Relaxed structures from a DFT study of the reaction O-Si(SiCl3)Cl2* + H2O → O-Si(SiCl3)Cl(OH)* + HCl (co-reactant's ligand exchange; following O-H* + Si2Cl6 → O-Si(SiCl3)Cl2* + HCl; the grafted Si is bonded to one O of the surface; SiCl3 = trichlorosilyl) on amorphous InGaZnO4 with 6.9 OH per nm²

They can include metastable forms and reference structures, such as a clean host or a free molecule. Learned potentials proposed many of the starting structures, and made any amorphous part.

A slab (Cl4Ga12H14In12O56Si2Zn12), relaxed in r2SCAN+rVV10 with the first 49 atoms held:
112
Lattice="10.829 0 0 0.3179 10.7511 0 0 0 30" pbc="T T F"
H 6.159 1.301 6.038
H 9.985 6.903 6
O 6.706 1.677 6.732
H 1.832 8.44 6.737
O 10.09 6.826 6.95
O 8.868 9.608 7.05
H 6.772 5.285 7.134
O 2.513 8.651 7.381
H 3.297 10.146 7.561
Zn 3.717 7.121 7.902
Zn 6.086 3.032 8.03
O 6.423 4.947 7.963
O 2.601 5.678 8.016
In 7.698 0.346 8.124
Zn 0.766 6.134 8.088
Ga 9.493 8.29 8.071
O 3.888 10.652 8.162
O 5.386 7.717 8.442
O 4.489 2.702 9.114
O 0.259 7.92 9.051
O 1.716 3.176 9.243
Zn 1.709 9.127 9.236
Ga 4.83 9.322 9.173
O 7.258 2.042 9.269
In 2.622 1.39 9.402
H 9.552 5.044 9.396
O 10.501 5.272 9.447
O 8.415 7.617 9.45
O 6.345 10.305 9.376
In 3.377 4.463 9.578
In 6.727 6.307 9.645
O 9.246 10.39 9.787
O 0.994 0.127 9.881
O 3.435 8.628 10.243
In 5.629 1.426 10.6
O 8.09 4.944 10.619
O 4.987 5.459 10.582
Ga 10.218 0.599 10.681
O 9.913 2.411 10.734
Zn 8.079 2.971 10.749
In 10.23 7.105 10.838
In 7.68 9.351 10.783
In 0.573 3.853 10.89
O 3.678 0.929 11.12
O 2.184 5.177 11.183
Zn 4.381 7.154 11.381
O 6.286 7.765 11.385
O 6.467 2.804 11.964
Zn 2.419 8.978 11.968
O 0.561 8.504 11.886
O 6.605 0.087 11.967
O 1.535 2.36 12.125
O 10.398 5.54 12.211
Zn 5.664 4.563 12.284
Ga 8.675 4.985 12.434
O 9.972 0.344 12.526
O 8.761 8.317 12.47
Ga 2.896 1.195 12.867
O 3.316 7.317 12.914
Ga 7.096 7.545 13.067
Ga 10.279 9.34 13.091
O 8.915 3.314 13.2
O 7.178 5.721 13.219
In 2.303 5.431 13.275
O 3.037 10.114 13.32
In 10.758 2.181 13.463
In 6.536 1.254 13.606
O 4.224 4.54 13.607
O 4.454 1.639 13.881
O 6.015 8.529 14.152
Zn 4.094 8.634 14.164
O 1.636 1.343 14.468
O 0.984 4.06 14.544
Ga 4.728 3.235 14.772
O 1.301 6.603 14.801
O 10.769 9.614 14.848
O 6.601 2.952 15.015
Ga 8.402 3.369 15
O 7.407 0.03 15.087
H 1.837 7.296 15.249
Zn 1.866 10.308 15.198
O 9.717 2.11 15.438
O 9.125 4.953 15.556
Ga 6.945 9.201 15.6
Zn 9.203 0.314 15.749
O 8.282 7.947 15.747
O 2.854 8.694 15.707
Ga 0.235 5.355 15.751
In 1.553 2.569 16.114
Cl 4.95 6.198 16.094
O 3.663 3.094 16.3
Zn 10.265 8.45 16.308
H 3.324 8.75 16.549
Ga 8.55 6.356 16.609
O 1.412 0.686 17.031
H 3.92 3.658 17.046
O 10.355 6.682 16.977
O 5.742 9.24 16.968
O 0.965 4.278 17.19
H 5.668 10.11 17.372
O 9.98 10.09 17.392
H 0.625 0.452 17.544
O 7.35 5.865 17.871
H 0.527 4.349 18.042
Si 5.768 6.014 17.97
H 9.326 10.017 18.092
O 5.001 4.657 18.498
Cl 3.519 8.804 19.139
H 4.973 4.518 19.449
Si 5.233 7.736 19.464
Cl 6.779 8.993 19.949
Cl 4.88 6.659 21.21
